Relaxed crystal structures

Na2BeH4 (P21/m), relaxed in r2SCAN:
{"group": "P2_1/m", "cell": {"a": 5.005, "b": 4.958, "c": 6.688, "beta": 101.39}, "sites": [["Na", "2e", 0.2218, 0.25, 0.0291], ["Na", "2e", 0.2516, 0.25, 0.5379], ["Be", "2e", 0.7819, 0.25, 0.2183], ["H", "2e", 0.571, 0.25, 0.3381], ["H", "2e", 0.6762, 0.25, 0.0026], ["H", "4f", 0.044, 0.5206, 0.7354]]}

NaLiBe2F6 (C2/c), relaxed in r2SCAN:
{"group": "C2/c", "cell": {"a": 9.38, "b": 8.585, "c": 5.055, "beta": 106.02}, "sites": [["Li", "4e", 0, 0.9085, 0.25], ["Na", "4e", 0, 0.3001, 0.25], ["Be", "8f", 0.2874, 0.092, 0.2297], ["F", "8f", 0.1196, 0.0859, 0.143], ["F", "8f", 0.3579, 0.2488, 0.3141], ["F", "8f", 0.351, 0.0189, 0.9951]]}

NaMgBeF5 (C2/c), relaxed in r2SCAN:
{"group": "C2/c", "cell": {"a": 6.477, "b": 8.521, "c": 7.064, "beta": 113.86}, "sites": [["Na", "4e", 0, 0.1633, 0.25], ["Mg", "4b", 0.5, 0, 0.5], ["Be", "4e", 0, 0.1818, 0.75], ["F", "4e", 0.5, 0.0817, 0.75], ["F", "8f", 0.1773, 0.0703, 0.9077], ["F", "8f", 0.3945, 0.2123, 0.3677]]}

NaBe2F5 (C2/c), relaxed in r2SCAN:
{"group": "C2/c", "cell": {"a": 6.18, "b": 8.168, "c": 6.335, "beta": 112.51}, "sites": [["Na", "4e", 0, 0.1685, 0.25], ["Be", "4b", 0.5, 0, 0.5], ["Be", "4e", 0, 0.1856, 0.75], ["F", "4e", 0.5, 0.0561, 0.75], ["F", "8f", 0.1914, 0.0709, 0.9138], ["F", "8f", 0.4018, 0.2035, 0.3918]]}

NaLiBe2F6 (Pbca), relaxed in r2SCAN:
{"group": "Pbca", "cell": {"a": 18.009, "b": 8.627, "c": 5.084}, "sites": [["Li", "8c", 0.3738, 0.6576, 0.8735], ["Na", "8c", 0.3809, 0.4562, 0.3728], ["Be", "8c", 0.2678, 0.3421, 0.0197], ["Be", "8c", 0.4799, 0.3396, 0.7986], ["F", "8c", 0.1835, 0.3381, 0.0333], ["F", "8c", 0.3045, 0.4998, 0.0216], ["F", "8c", 0.2987, 0.2469, 0.7755], ["F", "8c", 0.5637, 0.3302, 0.7989], ["F", "8c", 0.447, 0.4974, 0.7454], ["F", "8c", 0.4474, 0.2301, 0.5659]]}

NaLiBe2F6 (P43212), relaxed in r2SCAN:
{"group": "P4_32_12", "cell": {"a": 6.905, "c": 9.167}, "sites": [["Na", "4a", 0.8101, 0.8101, 0], ["Li", "4a", 0.4583, 0.4583, 0], ["Be", "8b", 0.3947, 0.1541, 0.1911], ["F", "8b", 0.5788, 0.0855, 0.2797], ["F", "8b", 0.2262, 0.054, 0.2703], ["F", "8b", 0.376, 0.3716, 0.1826]]}
